Relaxed point defects in GaNaO2 (Pna21)

Each is one defect in a periodic cell, named by the atoms that it adds and removes. Nearby atoms may have rearranged, and its site needn't be the most stable one. Unless it was free, the lattice is the bulk crystal's, which may come from another functional.

Ga in place of one O atom (Ga17Na16O31, charge -1), loosely relaxed in r2SCAN:
64
Lattice="-5.515 -7.1891 5.2845 5.515 -7.1891 5.2845 -5.515 7.1891 5.2845" pbc="T T T"
O 0.569 -2.276 2.369
Ga -0.493 -0.787 2.688
O -2.826 -2.939 4.393
O -0.801 -0.519 4.471
O -0.525 -4.774 4.815
O 2.173 -6.074 4.883
O -3.336 -6.001 4.919
O -3.436 1.214 4.889
Na -4.889 -2.89 5.098
Na 0.326 -2.504 5.081
Ga -2.293 -4.469 5.223
Ga -5.173 -6.251 5.252
Ga 0.392 -6.293 5.336
Ga 3.1 -4.551 5.294
Na -2.764 -0.875 5.312
Ga -5.235 0.938 5.29
Ga -2.567 2.764 5.338
Na -5.214 4.63 5.377
O -5.327 -6.484 7.089
O -2.502 -4.197 7.053
O 3.006 -4.178 7.122
O -5.307 0.621 7.14
O 0.199 -6.507 7.167
O -2.728 3.012 7.17
O -2.047 -8.412 7.345
O 3.319 -8.311 7.297
Na -3.061 -6.359 7.326
O -4.92 -2.431 7.417
O 0.563 -2.388 7.401
O 0.637 -9.649 7.538
O -2.212 -1.129 7.55
O -7.663 -1.152 7.714
Ga 2.464 -9.853 7.845
Na -3.16 0.922 7.848
Na -5.793 2.757 7.783
Na 2.382 -6.293 7.92
Na -0.383 -4.419 7.935
Ga -3.124 -2.698 7.933
Ga -0.397 -0.869 7.869
Ga -3.145 -9.761 7.998
Ga -0.314 -8.106 7.963
Na -5.906 -4.457 7.961
Ga -5.829 -0.903 8.004
O -2.938 -2.936 9.744
O -0.195 -0.599 9.705
O -3.009 -10.213 9.782
O 0.086 -7.936 9.773
O -8.689 -2.903 9.782
O -5.635 -0.692 9.826
Ga -3.075 -6.809 10.044
O -0.621 -11.923 10.085
O -6.291 -4.623 10.23
O -0.438 -4.588 10.236
Na -7.845 -0.925 10.338
Na -2.366 -0.882 10.356
Ga -5.359 -6.251 10.478
Ga -2.345 -4.565 10.519
Na -5.054 -2.764 10.571
Na -1.651 -8.893 10.88
O -5.388 -6.484 12.384
O -2.444 -4.219 12.393
Na -6.019 -4.426 13.014
Na -3.184 -6.253 13.128
Ga -3.211 -9.862 13.245

Ga in place of one O atom (Ga17Na16O31, charge -3), loosely relaxed in r2SCAN:
64
Lattice="-5.515 -7.1891 5.2845 5.515 -7.1891 5.2845 -5.515 7.1891 5.2845" pbc="T T T"
O -2.201 -1.246 2.248
O 0.501 -2.602 2.319
Ga -0.341 -0.931 2.689
O -3.305 -5.978 4.512
O -2.991 -2.986 4.547
O -0.323 -0.803 4.616
O -3.388 1.151 4.776
O 2.149 -6.121 4.932
O -0.583 -4.834 4.896
Na 0.321 -2.801 5.15
Ga -5.116 -6.17 5.157
Ga 3.163 -4.563 5.249
Na -5.185 -2.876 5.205
Na -2.446 -0.901 5.215
Ga 0.356 -6.356 5.348
Ga -2.401 -4.578 5.289
Ga -5.17 0.894 5.254
Ga -2.48 2.687 5.306
Na -5.164 4.545 5.264
O -2.322 -4.206 7.117
O 2.918 -4.214 7.076
O -5.27 0.683 7.103
O -2.727 2.892 7.121
O 0.183 -6.609 7.194
O 0.561 -2.408 7.38
O -4.847 -2.316 7.447
O -2.142 -8.45 7.489
Ga -5.165 -5.95 7.488
O -7.642 -1.188 7.479
O -2.184 -1.143 7.49
O 0.614 -9.713 7.56
Na 2.489 -6.343 7.782
Na -0.197 -4.452 7.805
Ga -0.367 -0.837 7.771
Ga -3.085 -2.719 7.899
Ga -5.864 -0.846 7.923
Na -3.126 0.857 7.932
Na -5.922 2.622 7.927
Ga -3.205 -9.915 7.963
Ga 2.411 -9.946 7.997
Ga -0.354 -8.211 7.976
Na -2.517 -6.258 8.095
Na -6.266 -3.773 8.324
O -0.114 -0.612 9.589
O -0.724 -11.971 9.697
O -8.539 -2.954 9.702
O -3.038 -10.187 9.792
O -0.278 -7.888 9.813
O -2.941 -2.921 9.758
O -5.792 -0.69 9.78
O -0.591 -4.753 10.06
Ga -5.19 -6.258 10.25
O -3.266 -6.072 10.284
O -6.152 -4.587 10.424
Na -2.457 -8.156 10.509
Na -2.18 -0.867 10.53
Na -8.021 -0.835 10.47
Ga -2.375 -4.485 10.573
Na -5.007 -2.63 10.612
O -5.313 -6.545 12.176
O -2.474 -4.247 12.403
Na -5.968 -4.521 12.805
Na -3.203 -6.326 12.868
Ga -3.212 -9.843 13.146

Ga in place of one O atom (Ga17Na16O31, charge +2, atomic moments summing to 0.7 μB), loosely relaxed in r2SCAN:
64
Lattice="-5.515 -7.1891 5.2845 5.515 -7.1891 5.2845 -5.515 7.1891 5.2845" pbc="T T T"
O 0.515 -2.342 2.359
O -2.19 -1.07 2.405
Ga -0.364 -0.714 2.723
O -3.14 -3.006 4.542
O -0.19 -0.547 4.628
O 2.105 -6.042 4.777
O -3.505 -6.141 4.921
O -0.681 -4.793 4.858
O -3.41 1.08 4.88
Na 0.353 -2.719 5.001
Na -2.397 -0.926 5.104
Ga 3.093 -4.536 5.173
Na -5.301 -2.709 5.197
Ga 0.335 -6.302 5.27
Ga -2.451 -4.527 5.253
Ga -5.203 0.86 5.268
Ga -2.503 2.634 5.298
Na -5.173 4.428 5.332
Ga -3.814 -6.559 6.929
O 3.089 -4.294 7.016
O 0.163 -6.509 7.115
O -2.701 -4.501 7.128
O -5.371 0.587 7.088
O -2.761 2.97 7.098
O -2.224 -8.276 7.327
O 0.688 -2.469 7.252
O -2.153 -1.371 7.334
O 0.639 -9.6 7.428
O -4.943 -2.529 7.515
O -7.662 -1.225 7.609
Na -0.31 -4.39 7.702
Ga -0.365 -8.129 7.822
Ga -0.408 -1.142 7.834
Na -3.158 0.773 7.774
Ga -3.194 -9.809 7.908
Na 2.311 -6.26 7.866
Ga -3.161 -2.821 7.901
Ga -5.85 -0.973 7.935
Na -5.737 2.694 7.893
Ga 2.406 -9.824 8.005
Na -5.909 -4.541 7.983
Na -1.961 -6.19 8.715
O -2.934 -10.119 9.713
O -0.436 -7.787 9.663
O -8.621 -3.09 9.668
O -2.97 -2.967 9.742
O -0.301 -0.806 9.679
O -5.712 -0.678 9.759
O -0.655 -11.96 9.871
O -0.664 -4.802 10.058
Na -7.879 -1.042 10.2
O -6.159 -4.747 10.374
Na -5.102 -2.715 10.447
O -3.331 -5.996 10.537
Na -2.406 -0.894 10.61
Na -2.511 -8.167 10.654
Ga -2.372 -4.396 10.711
Ga -5.144 -6.236 10.789
O -2.377 -4.13 12.519
O -5.296 -6.527 12.755
Na -2.859 -6.292 12.942
Na -6.081 -4.266 12.88
Ga -3.095 -9.981 13.13
Ga -5.258 -6.268 14.799

Ga in place of one O atom (Ga17Na16O31, charge +4, atomic moments summing to 0.6 μB), loosely relaxed in r2SCAN:
64
Lattice="-5.515 -7.1891 5.2845 5.515 -7.1891 5.2845 -5.515 7.1891 5.2845" pbc="T T T"
O 0.57 -2.297 2.206
O -2.203 -1.042 2.375
Ga -0.472 -1.009 2.889
O -3.166 -2.984 4.549
O -0.184 -0.57 4.622
O 2.108 -5.995 4.743
O -0.698 -4.757 4.837
O -3.491 -6.186 4.915
O -3.4 1.077 4.89
Ga 3.109 -4.503 5.138
Na 0.424 -2.768 5.135
Ga 0.343 -6.265 5.232
Ga -2.459 -4.515 5.207
Na -5.336 -2.686 5.205
Na -2.45 -0.93 5.206
Na -5.145 4.41 5.233
Ga -5.191 0.866 5.286
Ga -2.486 2.625 5.295
Ga -3.567 -6.555 6.795
O 3.096 -4.293 6.979
O 0.125 -6.44 7.078
O -2.826 -4.72 7.115
O -5.341 0.583 7.096
O -2.707 3.041 7.088
O -2.368 -8.039 7.322
O 0.708 -2.476 7.318
O 0.585 -9.528 7.41
O -2.127 -1.518 7.351
O -4.942 -2.553 7.499
O -7.626 -1.231 7.633
Ga -0.363 -8.028 7.81
Na -0.308 -4.374 7.764
Na -3.13 0.791 7.762
Ga -3.151 -9.761 7.888
Na 2.267 -6.212 7.86
Ga -3.201 -2.904 7.927
Ga -0.412 -1.173 7.881
Ga -5.813 -0.975 7.94
Na -5.724 2.691 7.856
Ga 2.328 -9.807 8.009
Na -5.954 -4.482 8.009
Na -1.941 -6.168 8.82
O -0.447 -7.758 9.64
O -2.922 -10.065 9.678
O -8.579 -3.104 9.659
O -2.993 -3.028 9.747
O -0.328 -0.787 9.729
O -5.667 -0.67 9.763
O -0.626 -11.94 9.875
O -0.672 -4.801 10.106
Na -7.825 -1.077 10.084
O -6.15 -4.784 10.356
Na -5.125 -2.727 10.435
Na -2.484 -0.898 10.539
O -3.338 -6.019 10.569
Na -2.47 -8.164 10.701
Ga -5.141 -6.242 10.823
Ga -2.379 -4.411 10.762
O -2.413 -4.104 12.566
O -5.328 -6.561 12.753
Na -2.847 -6.313 12.927
Na -6.049 -4.259 12.874
Ga -3.059 -9.988 13.127
Ga -5.292 -6.269 14.775

Ga in place of one O atom (Ga17Na16O31, charge -2, atomic moments summing to 0.4 μB), loosely relaxed in r2SCAN:
64
Lattice="-5.515 -7.1891 5.2845 5.515 -7.1891 5.2845 -5.515 7.1891 5.2845" pbc="T T T"
O -2.219 -1.239 2.238
O 0.504 -2.567 2.304
Ga -0.369 -0.912 2.687
O -3.297 -5.986 4.535
O -2.99 -2.985 4.537
O -0.336 -0.791 4.612
O -3.404 1.157 4.778
O 2.136 -6.111 4.939
O -0.584 -4.834 4.886
Na 0.305 -2.792 5.148
Ga -5.118 -6.17 5.155
Ga 3.144 -4.553 5.237
Na -5.182 -2.875 5.204
Na -2.455 -0.9 5.224
Ga 0.347 -6.351 5.342
Ga -2.401 -4.571 5.283
Ga -5.179 0.896 5.259
Ga -2.479 2.678 5.31
Na -5.167 4.543 5.255
O -2.308 -4.203 7.107
O 2.928 -4.213 7.066
O -5.282 0.681 7.102
O -2.734 2.899 7.119
O 0.165 -6.613 7.183
O 0.577 -2.411 7.379
O -4.841 -2.317 7.444
O -2.137 -8.453 7.495
Ga -5.113 -5.948 7.496
O -7.631 -1.2 7.49
O -2.176 -1.152 7.499
O 0.607 -9.708 7.559
Na 2.468 -6.341 7.778
Na -0.193 -4.447 7.807
Ga -0.36 -0.845 7.778
Ga -3.082 -2.729 7.896
Ga -5.855 -0.854 7.922
Na -3.125 0.855 7.931
Na -5.915 2.641 7.916
Ga -3.211 -9.909 7.959
Ga 2.406 -9.943 7.993
Ga -0.354 -8.212 7.974
Na -2.469 -6.246 8.117
Na -6.256 -3.779 8.319
O -0.105 -0.613 9.594
O -0.738 -11.972 9.713
O -8.533 -2.97 9.694
O -3.051 -10.18 9.785
O -0.28 -7.877 9.803
O -2.943 -2.932 9.753
O -5.78 -0.687 9.774
O -0.6 -4.761 10.061
Ga -5.178 -6.268 10.275
O -3.258 -6.08 10.295
O -6.158 -4.607 10.412
Na -2.455 -8.161 10.522
Na -2.186 -0.872 10.514
Na -8.016 -0.849 10.465
Ga -2.383 -4.487 10.578
Na -5.011 -2.642 10.61
O -5.306 -6.549 12.189
O -2.479 -4.242 12.403
Na -5.969 -4.527 12.816
Na -3.196 -6.328 12.885
Ga -3.202 -9.849 13.147

Ga in place of one Na atom (Ga17Na15O32, charge +2), loosely relaxed in r2SCAN:
64
Lattice="-5.515 -7.1891 5.2845 5.515 -7.1891 5.2845 -5.515 7.1891 5.2845" pbc="T T T"
O 0.628 -2.422 2.132
O -2.153 -1.178 2.196
Ga -0.372 -0.969 2.638
O -0.223 -0.683 4.446
O -3.025 -3.027 4.458
O 2.143 -5.979 4.746
O -3.345 -6.111 4.903
O -0.625 -4.728 4.893
O -3.343 1.198 4.953
Na -5.125 4.482 5.104
Ga 0.377 -6.266 5.232
Na -5.198 -2.679 5.155
Na -2.425 -0.925 5.169
Ga -5.149 -6.302 5.252
Ga -2.415 -4.562 5.26
Ga 3.105 -4.485 5.252
Na 0.418 -2.715 5.254
Ga -5.147 0.952 5.331
Ga -2.366 2.74 5.28
O 0.233 -6.498 7.074
O 2.938 -4.258 7.083
O -5.015 -6.59 7.184
O -2.705 -4.557 7.204
O -5.309 0.687 7.152
O -4.896 -2.439 7.431
O -2.115 -1.302 7.417
O 0.527 -9.543 7.535
O 0.622 -2.443 7.533
O -7.632 -1.176 7.452
O -2.32 -7.961 7.652
Na -3.088 0.914 7.738
Na -0.349 -4.468 7.817
Na -5.945 -4.439 7.771
Na -5.947 2.746 7.848
Ga 2.334 -9.882 7.904
Ga -3.127 -9.79 7.937
Ga -3.27 -6.281 7.865
Na 2.353 -6.287 7.903
Ga -3.154 -2.742 7.919
Ga -5.851 -0.907 7.911
Ga -0.352 -0.925 7.897
Ga -0.359 -7.971 7.959
O -2.929 -10.076 9.741
O -3.022 -2.958 9.733
O -8.453 -2.921 9.735
O -5.726 -0.644 9.746
O -0.283 -0.618 9.741
O -0.218 -7.77 9.776
O -3.418 -5.989 9.757
O -6.111 -4.769 10.07
O -0.644 -4.76 10.114
O -0.587 -11.962 10.218
Na -2.451 -0.863 10.441
Na -2.364 -8.037 10.5
Ga -5.21 -6.3 10.51
Ga -2.414 -4.488 10.52
Na -5.169 -2.712 10.509
Na -7.845 -0.913 10.496
O -5.231 -6.577 12.336
O -2.689 -4.281 12.338
O -7.909 -4.054 12.385
Ga -3.09 -9.875 13.188
Na -3.1 -6.365 13.181
Na -5.817 -4.484 13.156

Ga in place of one Na atom (Ga17Na15O32, charge +1, atomic moments summing to 0.7 μB), loosely relaxed in r2SCAN:
64
Lattice="-5.515 -7.1891 5.2845 5.515 -7.1891 5.2845 -5.515 7.1891 5.2845" pbc="T T T"
O 0.617 -2.45 2.165
O -2.138 -1.163 2.195
Ga -0.351 -0.956 2.639
O -3.014 -2.992 4.452
O -0.235 -0.677 4.457
O -3.36 -6.071 4.802
O 2.14 -5.989 4.761
O -0.625 -4.735 4.88
O -3.354 1.191 4.931
Na -5.131 4.485 5.141
Ga 0.371 -6.267 5.248
Ga -2.423 -4.544 5.249
Na -5.18 -2.688 5.17
Na 0.399 -2.717 5.241
Na -2.418 -0.91 5.174
Ga -5.133 -6.298 5.258
Ga 3.105 -4.497 5.268
Ga -5.157 0.943 5.312
Ga -2.377 2.728 5.282
O 0.272 -6.514 7.087
O 2.951 -4.255 7.102
O -5.315 0.681 7.138
O -2.422 3.058 7.11
O -5.014 -6.591 7.174
O -2.701 -4.444 7.157
O -4.917 -2.423 7.45
O -2.131 -1.242 7.433
O 0.552 -9.559 7.511
O 0.609 -2.439 7.527
O -7.654 -1.169 7.462
O -2.278 -8.105 7.613
Na -5.915 -4.453 7.774
Na -0.38 -4.48 7.816
Na -3.109 0.906 7.753
Na -5.954 2.732 7.846
Ga 2.355 -9.87 7.898
Ga -3.121 -9.838 7.937
Ga -0.364 -8 7.943
Ga -3.189 -6.283 7.869
Na 2.375 -6.291 7.905
Ga -3.155 -2.709 7.909
Ga -5.87 -0.896 7.917
Ga -0.361 -0.914 7.908
O -8.471 -2.922 9.748
O -3.012 -2.94 9.733
O -2.947 -10.103 9.756
O -0.21 -7.79 9.769
O -3.415 -5.998 9.835
O -5.734 -0.641 9.752
O -0.276 -0.623 9.754
O -6.124 -4.766 10.068
O -0.629 -4.745 10.124
O -0.591 -11.961 10.219
Na -2.365 -8.05 10.484
Ga -5.205 -6.294 10.519
Ga -2.414 -4.485 10.514
Na -5.165 -2.712 10.494
Na -7.871 -0.883 10.481
Na -2.443 -0.86 10.457
O -5.258 -6.562 12.35
O -2.649 -4.263 12.34
Na -3.12 -6.344 13.127
Ga -3.104 -9.875 13.197
Na -5.827 -4.479 13.165

One interstitial Na atom (Ga40Na41O80, charge +1), relaxed in r2SCAN:
161
Lattice="5.515 7.1891 -10.5689 5.515 -7.1891 -10.5689 -11.03 7.1891 -5.2845" pbc="T T T"
Ga 2.415 4.523 -23.777
Ga -0.343 6.28 -23.745
O 2.56 4.246 -21.946
O -0.189 6.523 -21.906
O 4.931 2.42 -21.586
Ga 3.143 2.679 -21.17
Na -2.341 6.288 -21.166
Na 0.428 4.475 -21.139
Ga 0.366 8.081 -21.092
Ga -2.385 9.882 -21.129
O 5.743 0.646 -19.275
O -2.505 2.937 -19.264
O 3.016 2.945 -19.341
O -2.515 10.167 -19.302
O 0.23 7.796 -19.248
O 3.418 6.077 -18.998
O 8.898 -1.16 -18.897
O -2.138 6.011 -18.836
O 0.687 4.742 -18.743
Na 2.418 0.89 -18.594
Na -0.351 2.69 -18.577
Na -3.112 8.116 -18.616
Na 7.914 0.881 -18.548
Na 5.169 2.723 -18.547
Ga -3.115 4.474 -18.468
Ga 2.545 4.525 -18.549
Ga -3.105 11.718 -18.504
Ga -0.344 6.261 -18.416
O -0.215 -0.578 -16.659
O 2.911 4.282 -16.737
O -2.955 11.484 -16.666
O 5.297 -0.662 -16.626
O -2.97 4.219 -16.616
O -0.297 6.464 -16.547
O -3.401 1.097 -16.304
O 2.155 1.245 -16.317
O 5.003 2.393 -16.253
O -3.438 8.476 -16.346
O -0.622 9.588 -16.295
O 7.723 1.131 -16.241
O -0.614 2.522 -16.232
Na 0.835 4.417 -16.225
Na -2.676 6.459 -16.134
Na 5.876 4.488 -15.957
Na 5.889 -2.731 -15.922
Na 3.118 -0.865 -15.926
Ga -2.465 2.586 -15.878
Ga 3.23 2.684 -15.862
Na -5.19 4.451 -15.915
Na 3.246 6.371 -15.919
Ga -5.2 8.149 -15.858
Ga -2.401 9.926 -15.862
Na -5.126 11.669 -15.931
Ga -5.203 0.869 -15.834
Ga 5.934 0.863 -15.821
Ga 0.376 0.964 -15.849
Ga 0.325 8.073 -15.811
Na -1.174 4.698 -15.203
O -5.278 0.644 -13.996
O 5.767 0.631 -13.988
O 0.249 0.673 -14.026
O -2.477 3.005 -14.047
O 2.965 2.973 -14.048
O -5.268 7.849 -14.025
O 0.194 7.874 -13.972
O -2.518 10.165 -14.027
O 0.59 4.81 -13.762
O 0.626 -2.402 -13.655
O 6.132 4.776 -13.654
O -2.135 5.994 -13.664
O 6.133 -2.454 -13.61
O 3.385 -1.155 -13.62
O -2.131 -1.137 -13.628
O -4.921 4.752 -13.629
O 3.351 6.033 -13.647
O -4.886 11.964 -13.644
Na 5.117 -4.492 -13.288
Na -3.118 0.908 -13.261
Na 2.414 0.896 -13.292
Na -5.913 2.699 -13.262
Na 5.154 2.725 -13.308
Na -3.098 8.09 -13.3
Na 2.376 8.081 -13.278
Na -5.873 9.926 -13.269
Na -0.363 9.948 -13.285
Ga 2.409 -2.68 -13.208
Ga -0.335 -0.883 -13.216
Ga 5.176 -0.917 -13.189
Na -0.312 2.69 -13.217
Ga -3.159 4.499 -13.155
Ga 2.376 4.519 -13.233
Ga -5.87 6.302 -13.213
Ga -0.346 6.33 -13.151
Ga 5.146 6.28 -13.206
O 2.553 -2.944 -11.374
O -0.198 -0.622 -11.386
O 5.349 -0.648 -11.354
O 2.448 4.251 -11.404
O 5.248 6.521 -11.368
O -5.73 6.555 -11.381
O -2.996 4.242 -11.344
O -0.224 6.528 -11.335
O 4.903 -4.781 -10.991
O -3.367 1.173 -10.97
O 2.153 1.191 -11.016
O -6.101 2.419 -10.957
O -0.617 2.444 -10.976
O 4.863 2.468 -11.016
O -3.346 8.347 -11.016
O 2.151 8.342 -10.984
O -6.095 9.641 -10.964
Na 0.38 -2.702 -10.654
Na -2.356 -0.857 -10.699
Na 3.139 -0.863 -10.659
Na -7.907 6.309 -10.662
Ga 3.109 -4.505 -10.564
Ga 0.373 0.924 -10.564
Ga 3.081 2.728 -10.569
Na -5.162 4.485 -10.611
Na 0.347 4.476 -10.552
Na -2.389 6.305 -10.602
Na 3.104 6.287 -10.624
Ga -5.136 8.101 -10.571
Ga -2.403 2.69 -10.528
Ga 0.367 8.098 -10.536
Ga -7.888 9.884 -10.541
O 2.981 -4.243 -8.733
O 0.269 0.674 -8.736
O -2.531 2.953 -8.701
O 2.986 2.977 -8.732
O -5.255 7.839 -8.739
O 0.625 -2.422 -8.368
O 3.376 -1.152 -8.364
O -7.643 6.044 -8.372
O -4.901 4.772 -8.324
O 0.622 4.761 -8.308
O -2.137 6.022 -8.324
Na -3.113 0.886 -7.988
Na 2.408 0.905 -7.995
Na -5.875 2.715 -8.007
Na -0.362 2.714 -7.981
Na -8.661 8.045 -8.041
Ga 2.413 -2.682 -7.933
Ga -0.311 -0.88 -7.944
Ga -3.113 4.505 -7.893
Ga 2.415 4.513 -7.885
Ga -5.861 6.304 -7.922
Ga -0.349 6.283 -7.89
O 2.549 -2.956 -6.102
O -0.164 -0.623 -6.116
O -2.996 4.236 -6.063
O 2.556 4.248 -6.052
O -3.403 1.139 -5.688
O 2.165 1.189 -5.694
O -0.635 2.42 -5.702
Na -5.161 4.491 -5.376
Ga 0.373 0.923 -5.279
Ga -2.426 2.676 -5.268
Na -7.872 6.309 -5.346
O 0.212 0.641 -3.449
O -2.55 2.944 -3.438

One Na vacancy (Ga40Na39O80, charge -1), relaxed in r2SCAN:
159
Lattice="5.515 7.1891 -10.5689 5.515 -7.1891 -10.5689 -11.03 7.1891 -5.2845" pbc="T T T"
Ga 2.406 4.486 -23.782
Ga -0.332 6.3 -23.78
O 2.518 4.219 -21.941
O -0.233 6.549 -21.94
O 4.903 2.422 -21.565
Na 0.364 4.484 -21.226
Na -2.385 6.302 -21.226
Ga 3.11 2.679 -21.135
Ga 0.36 8.093 -21.124
Ga -2.394 9.879 -21.136
O 5.767 0.646 -19.299
O -2.541 2.938 -19.312
O 2.979 2.94 -19.301
O 0.157 7.835 -19.282
O -2.543 10.142 -19.3
O 3.367 6.006 -18.971
O 8.889 -1.193 -18.907
O 0.598 4.749 -18.923
O -2.159 6.01 -18.927
Na 2.372 0.884 -18.583
Na 7.959 0.879 -18.585
Na -0.394 2.706 -18.559
Na 5.143 2.708 -18.586
Na -3.121 8.067 -18.587
Ga -3.118 4.485 -18.49
Ga 2.394 4.5 -18.509
Ga -0.373 6.272 -18.486
Ga -3.117 11.696 -18.49
O -0.247 -0.64 -16.658
O 5.291 -0.64 -16.658
O -2.975 4.235 -16.668
O 2.524 4.244 -16.67
O -2.975 11.443 -16.655
O -0.227 6.528 -16.649
O -3.406 1.19 -16.381
O 2.144 1.174 -16.303
O 7.663 1.169 -16.285
O -0.63 2.409 -16.273
O 4.902 2.431 -16.289
O -3.372 8.354 -16.296
O -0.616 9.617 -16.28
Na 5.876 -2.712 -15.941
Na 3.123 -0.869 -15.925
Ga -5.162 0.912 -15.864
Ga 5.875 0.913 -15.854
Ga 3.109 2.692 -15.861
Na 0.346 4.449 -15.919
Na -5.134 4.465 -15.929
Na 5.881 4.48 -15.946
Na -2.391 6.297 -15.928
Na 3.114 6.311 -15.948
Ga -5.159 8.1 -15.856
Ga 0.353 8.091 -15.861
Ga -2.409 9.879 -15.851
Na -5.14 11.681 -15.931
Ga 0.354 0.904 -15.844
Ga -2.433 2.662 -15.831
O -5.463 0.657 -14.079
O 0.297 0.618 -14.019
O 5.739 0.647 -14.02
O -2.548 2.994 -14.039
O 2.989 2.952 -14.025
O -5.307 7.846 -14.023
O 0.236 7.826 -14.025
O -2.558 10.098 -14.017
O 6.125 -2.433 -13.652
O -2.087 -1.261 -13.664
O 6.125 4.759 -13.655
O 3.352 6.014 -13.659
O 0.631 -2.443 -13.632
O 3.382 -1.174 -13.639
O 0.589 4.732 -13.62
O -4.908 4.782 -13.639
O -2.15 6.048 -13.626
O -4.9 11.947 -13.639
Na 5.155 -4.488 -13.312
Na 2.409 0.881 -13.279
Na -0.477 2.627 -13.275
Na -5.777 2.684 -13.275
Na 5.147 2.719 -13.299
Na -3.151 8.06 -13.282
Na 2.391 8.071 -13.286
Na -5.889 9.916 -13.297
Na -0.385 9.902 -13.299
Ga 2.411 -2.699 -13.207
Ga -0.351 -0.907 -13.213
Ga 5.168 -0.911 -13.211
Ga -3.113 4.506 -13.211
Ga 2.385 4.493 -13.209
Ga -5.878 6.29 -13.211
Ga -0.358 6.277 -13.209
Ga 5.146 6.277 -13.226
O 2.538 -2.95 -11.372
O -0.19 -0.648 -11.376
O 5.295 -0.646 -11.377
O -2.98 4.246 -11.373
O 2.543 4.247 -11.374
O -5.749 6.549 -11.376
O -0.213 6.547 -11.374
O 5.288 6.541 -11.406
O 4.905 -4.748 -11.046
O 2.159 1.168 -10.99
O -6.121 2.438 -10.981
O -0.599 2.44 -10.967
O 4.907 2.437 -11.004
O -3.372 8.342 -10.988
O 2.158 8.361 -10.993
O -6.133 9.616 -11.005
Na -2.401 -0.846 -10.786
O -3.36 1.155 -10.803
Na 0.369 -2.714 -10.662
Na 3.125 -0.886 -10.651
Na 0.373 4.476 -10.655
Na -7.908 6.3 -10.66
Ga 3.139 -4.498 -10.563
Ga 0.36 0.91 -10.571
Ga -2.404 2.688 -10.564
Ga 3.116 2.693 -10.564
Na -5.134 4.479 -10.645
Na -2.378 6.301 -10.648
Na 3.155 6.316 -10.629
Ga -5.166 8.096 -10.564
Ga 0.37 8.098 -10.566
Ga -7.924 9.869 -10.571
O 3.024 -4.233 -8.729
O 0.234 0.636 -8.735
O 2.977 2.942 -8.729
O -2.508 2.991 -8.718
O -5.303 7.838 -8.733
O 0.618 -2.441 -8.363
O 3.361 -1.159 -8.353
O 0.608 4.76 -8.353
O -7.663 6.017 -8.382
O -4.903 4.773 -8.347
O -2.142 6.046 -8.347
Na -3.149 0.886 -8.088
Ga -0.365 -0.919 -7.954
Na 2.383 0.879 -8.019
Na -5.892 2.722 -8.009
Na -0.369 2.709 -8.03
Na -8.658 8.056 -8.042
Ga 2.411 -2.695 -7.929
Ga -3.11 4.521 -7.915
Ga 2.4 4.496 -7.92
Ga -5.885 6.288 -7.917
Ga -0.349 6.289 -7.924
O 2.528 -2.95 -6.093
O -0.241 -0.65 -6.118
O 2.517 4.229 -6.087
O -2.994 4.257 -6.078
O -3.376 1.171 -5.746
O 2.14 1.157 -5.725
O -0.616 2.431 -5.734
Ga 0.342 0.9 -5.311
Ga -2.408 2.691 -5.297
Na -5.168 4.491 -5.35
Na -7.944 6.374 -5.276
O 0.206 0.632 -3.484
O -2.524 2.94 -3.461
